Relaxed surfaces of Ca2GeSn3P4 (C2/m)

Miller indices refer to the conventional cell with roughly a = 13.8 Å, b = 8.0 Å, c = 8.9 Å, beta = 105.0°. A slab's termination, or an adsorbate's site, needn't be the most stable one. Unless it was free, the lattice is the bulk crystal's, which may come from another functional.

A (001) slab (8 Ca, 4 Ge, 16 P and 12 Sn atoms), relaxed in r2SCAN:
40
Lattice="7.9844 0 0 -3.9713 6.9268 0 0 0 29.9757" pbc="T T F"
Sn 0.001 2.317 7.48
Sn -1.973 5.769 7.469
Sn 2.004 5.774 7.48
Ge 4 2.309 7.702
P 2.034 1.172 8.874
P 5.953 1.177 8.885
P 0.009 4.621 8.873
P 4.008 4.579 8.874
Ca -1.983 3.474 10.691
Ca 2.007 3.463 10.672
Ca -3.969 6.926 10.702
Ca 0.013 6.919 10.691
P 4.002 2.307 12.481
P 0.014 2.373 12.506
P 1.962 5.734 12.506
P -1.938 5.749 12.565
Ge 0.006 4.622 13.697
Sn 6 1.15 13.811
Sn 2.01 1.194 13.867
Sn 3.977 4.59 13.867
Sn -1.907 3.463 16.108
Sn 0.061 6.859 16.108
Sn -3.93 6.903 16.164
Ge 2.064 3.43 16.279
P 4.008 2.304 17.41
P 0.109 2.318 17.47
P -1.932 5.745 17.495
P 2.056 5.679 17.47
Ca 2.057 1.133 19.284
Ca 6.04 1.127 19.274
Ca 0.063 4.589 19.304
Ca 4.053 4.578 19.284
P 2.061 3.432 21.103
P -1.938 3.473 21.102
P -3.882 6.875 21.091
P 0.036 6.881 21.102
Ge -1.929 5.744 22.274
Sn 0.067 2.279 22.495
Sn 4.043 2.283 22.507
Sn 2.069 5.736 22.495

A (100) slab (8 Ca, 4 Ge, 16 P and 12 Sn atoms), relaxed in r2SCAN with the first 16 atoms held:
40
Lattice="8.0054 0 0 0 8.8948 0 0 0 27.9633" pbc="T T F"
P 4.003 5.937 11.735
P 0 6.002 11.678
Ca 2.001 8.023 12.332
Ca 6.004 8.023 12.332
P 0 1.213 12.929
P 4.003 1.149 12.986
Sn 2.039 2.783 13.768
Sn 5.967 2.783 13.768
Sn 0 5.291 14.246
Ge 4.003 5.412 14.195
P 2.051 6.846 14.993
P 5.954 6.846 14.993
Ca 0 0 15.675
Ca 4.003 0 15.675
P 2.051 2.049 16.357
P 5.954 2.049 16.357
Sn 4.003 3.344 7.755
Ge 0 3.391 8.083
P 1.943 4.928 8.414
P 6.063 4.928 8.414
Ca 0 7.045 9.008
Ca 4.003 7.038 9.095
P 1.93 0.195 9.646
P 6.076 0.195 9.646
Ge 0 1.558 10.326
Sn 4.003 1.684 10.33
Sn 1.986 4.347 10.978
Sn 6.019 4.347 10.978
Ge 4.003 3.489 17.057
Sn 0 3.628 17.082
Sn 2.026 6.317 17.659
Sn 5.979 6.317 17.659
P 0 7.825 18.339
P 4.003 7.852 18.381
Ca 1.993 0.921 18.972
Ca 6.012 0.921 18.972
P 4.003 2.99 19.44
P 0 2.985 19.626
Sn 2.036 4.585 20.194
Sn 5.97 4.585 20.194

A (11-2) slab (12 Ca, 6 Ge, 24 P and 18 Sn atoms), relaxed in r2SCAN with the first 28 atoms held:
60
Lattice="7.9844 0 0 -1.9848 15.3648 0 0 0 27.3983" pbc="T T F"
Sn 3.937 9.452 11.39
Ge -0.035 9.326 11.52
P 3.978 0.906 11.605
P -0.01 0.945 11.656
P 6.005 7.76 11.824
P 1.924 7.734 11.875
Sn -0.002 14.565 12.064
Sn 3.99 14.574 12.128
Ca -0.021 5.738 12.711
Ca 3.971 5.738 12.711
Sn 1.968 12.267 13.294
Sn 5.96 12.275 13.358
P 6.018 3.742 13.547
P 1.937 3.716 13.598
P -0.032 10.531 13.766
P 3.964 10.57 13.817
Ge -0.007 2.15 13.902
Sn 4.005 2.024 14.032
Ca 1.965 8.607 14.651
Ca 5.957 8.607 14.651
Sn -0.076 15.19 15.27
Ge 3.936 15.064 15.4
P -0.035 6.644 15.485
P 3.961 6.683 15.536
P 1.992 13.498 15.704
P 5.896 13.472 15.755
Sn 5.954 4.939 15.944
Sn 1.961 4.947 16.008
Sn -0.005 3.597 7.48
Ge 3.978 3.46 7.661
P 2.035 1.956 8.071
P 5.933 1.958 8.056
Ca 3.993 0.089 8.813
Ca -0.012 0.14 8.865
Sn 1.97 6.594 9.4
Sn 5.979 6.586 9.373
P 0.068 13.418 9.731
P 3.945 13.395 9.789
P -0.015 4.891 9.936
P 3.976 4.884 9.932
Sn 6.022 11.78 10.24
Ge 2.004 12.001 10.343
Ca 1.991 2.957 10.714
Ca 5.966 2.954 10.696
Ca -0.036 11.382 16.642
Ca 3.943 11.413 16.676
Sn -0.069 2.383 16.829
P 2.005 9.421 17.416
P 5.901 9.428 17.41
P 5.951 0.796 17.546
Sn 3.971 2.551 17.544
P 1.917 0.894 17.657
Ge 3.96 7.868 17.783
Sn -0.043 7.747 17.959
Ca 1.943 14.201 18.519
Ca 5.954 14.216 18.581
P -0.037 12.362 19.294
P 3.944 12.408 19.34
Sn 1.972 10.732 19.892
Sn 5.929 10.739 19.883

A (11-1) slab (8 Ca, 4 Ge, 16 P and 12 Sn atoms), relaxed in r2SCAN with the first 20 atoms held:
40
Lattice="7.9844 0 0 2.0284 10.3792 0 0 0 24.0444" pbc="T T F"
Ge 6.035 6.607 10.317
Sn 2.062 6.441 10.391
P 2.034 2.207 10.487
P 5.938 2.164 10.524
Ca 0 0 10.554
Ca 3.992 0 10.554
P 4.075 8.216 10.583
P 7.979 8.172 10.62
Sn 7.95 3.938 10.717
Ge 3.978 3.773 10.791
P 3.981 4.051 13.325
Sn 4.011 8.429 13.254
Sn 8.003 8.413 13.316
Ca 1.986 1.936 13.426
Ca 5.978 1.936 13.426
P 7.978 4.068 13.386
Sn 5.981 5.838 13.535
P 2.019 10.2 13.527
P 6.007 10.183 13.466
Sn 1.988 5.822 13.598
P 3.999 0.028 7.669
P 7.987 0.041 7.694
Sn 2.015 1.74 7.733
Sn 7.994 4.586 7.672
Ca 4.021 8.427 7.704
Sn 5.979 1.732 7.753
P 2.053 6.247 7.772
Ca 8.026 8.409 7.756
P 5.999 6.297 7.914
Sn 4.036 4.514 8.003
Ge 7.982 0.328 16.116
P 6.026 6.108 16.148
Ge 7.969 7.613 16.136
Sn 4.007 0.164 16.222
Ca 3.985 3.87 16.217
P 1.931 6.076 16.193
P 1.941 1.85 16.281
P 6.038 1.867 16.28
Ca 7.975 3.894 16.285
Sn 3.965 7.81 16.302

A (201) slab (12 Ca, 6 Ge, 24 P and 18 Sn atoms), relaxed in r2SCAN with the first 20 atoms held:
60
Lattice="8.0054 0 0 -4.0027 12.5647 0 0 0 28.2874" pbc="T T F"
Sn -1.964 6.376 12.242
Sn 1.964 6.376 12.242
P 0 4.576 12.45
P 4.003 4.6 12.367
Ca 2.001 2.517 12.971
Ca 6.004 2.517 12.971
P 4.003 0.457 13.492
P 0 0.433 13.575
Sn -1.964 11.222 13.7
Sn 1.964 11.222 13.7
Sn 4.003 8.844 14.63
Ge 0 8.769 14.737
P -1.951 7.131 14.825
P 1.951 7.131 14.825
Ca 0 5.033 15.337
Ca 4.003 5.033 15.337
Ge 0 1.297 15.937
P 1.951 2.935 15.85
P 6.054 2.935 15.85
Sn 4.003 1.222 16.045
Sn 2.017 1.26 7.482
Sn 5.989 1.26 7.482
P 0 12.095 7.742
P 4.003 12.132 7.82
Ca -2 10.192 8.278
Ca 2 10.192 8.278
P 4.003 8.095 8.841
P 0 8.121 9.006
Sn -2.002 6.4 9.068
Sn 2.002 6.4 9.068
Sn 0 3.796 9.868
Ge 4.003 3.713 10.013
P 2.065 2.12 10.141
P 5.94 2.12 10.141
Ca 4.003 0.058 10.54
Ca 0 0.074 10.597
P -1.935 10.495 11.19
P 1.935 10.495 11.19
Sn 4.003 8.821 11.338
Ge 0 8.897 11.293
Sn -1.995 11.356 16.904
Sn 1.995 11.356 16.904
P 0 9.568 17.041
P 4.003 9.624 17.109
Ca -2.01 7.507 17.749
Ca 2.01 7.507 17.749
P 0 5.456 18.222
P 4.003 5.487 18.207
Sn 2 3.714 18.435
Sn 6.006 3.714 18.435
Ge 0 1.038 18.81
P -2.085 12.197 19.388
P 2.085 12.197 19.388
Sn 4.003 1.285 19.671
Ca 0 10.013 19.933
Ca 4.003 10.06 20.028
P -2.045 8.089 20.503
P 2.045 8.089 20.503
Ge 4.003 6.554 20.679
Sn 0 6.386 20.849
